ZrTi3Fe2As3 (Amm2)

This crystal was modelled from Ti4Fe2As3 (Amm2; itself a constructed crystal) by replacing 25% of the Ti by Zr in an ordered pattern.

Method
We optimised the atoms and lattice with plane-wave r2SCAN, keeping the symmetry. For comparison we relaxed it with the hybrid HSE06.

Computing times, on virtual CPUs of a shared AMD EPYC server
Method | k-points | One run
r2SCAN | 9×6×6 | 3 min on 2 CPUs
HSE06 | 9×6×6 | 2.6 min on 16 CPUs
PBEsol+DMFT (w2dynamics) | 10×6×6 | not given
One run is the wall time to compute the 9-atom cell from scratch, at fixed geometry with those k-points, plus any analysis of its bands, orbitals and charges, which differs between methods. DMFT's k-points and times are for primitive cells, which can have fewer atoms, and one run covers its bands and all the iterations of its loop.

r2SCAN tends to overstate a metal's moments. HSE06 tends to make a metal's bands too wide and its moments too large, so a GGA is often nearer to measurement. Bulk ZrTi3Fe2As3 was computed with parallel spins. At its relaxed geometry under PBEsol, the lower of two antiparallel starts ends within 15 meV per magnetic atom, so the true order is left open. That test may not hold for r2SCAN, which finds much larger moments.

Structure
The crystal is orthorhombic (Amm2). Its primitive cell in JSON:
{"lattice_angstrom": [[3.5265, 0.0, 0.0], [0.0, 5.8142, 3.3577], [0.0, -5.8142, 3.3577]], "species": ["Zr", "Ti", "Ti", "Ti", "Fe", "Fe", "As", "As", "As"], "fractional": [[0.0, 0.992, 0.992], [0.5, 0.3407, 0.3407], [0.0, 0.5947, 0.1874], [0.0, 0.1874, 0.5947], [0.5, 0.8417, 0.5806], [0.5, 0.5806, 0.8417], [0.0, 0.5976, 0.5976], [0.5, 0.2618, 0.9179], [0.5, 0.9179, 0.2618]]}

Properties
Method | Formation energy (eV/atom) | Spin moment per atom (μB) | Volume per atom (Å³) | Bulk modulus (GPa)
r2SCAN | −0.765 | 0.46 | 15.30 | 143
HSE06 | n/a | 0.58 | n/a | n/a

It has no band gap in r2SCAN, and the states at the Fermi level are mainly Ti d and Fe d. It has none in HSE06 either. PBEsol in a DFT program disagrees on the spin moment per atom, giving 0.24 μB. Dynamical mean-field theory (PBEsol+DMFT in w2dynamics; U = 6.6 eV and J = 0.82 eV on Fe d; U = 3.7 eV and J = 0.57 eV on Ti d; a static U of 2 eV on As p) describes the paramagnet at 600 K. Such results depend on U and J, and some true Mott insulators stay metals. The paramagnet is a metal whose quasiparticles are damped, so its mass enhancement is rough. It has a mass enhancement of 2.7 and unscreened d moments of up to 1.2 μB.

Stability
At 0 K, PBEsol in a DFT program finds no imaginary vibration at the zone centre. Its r2SCAN energy of mixing from Ti4Fe2As3 and Zr4Fe2As3 in the Amm2 structure is −4 meV/atom.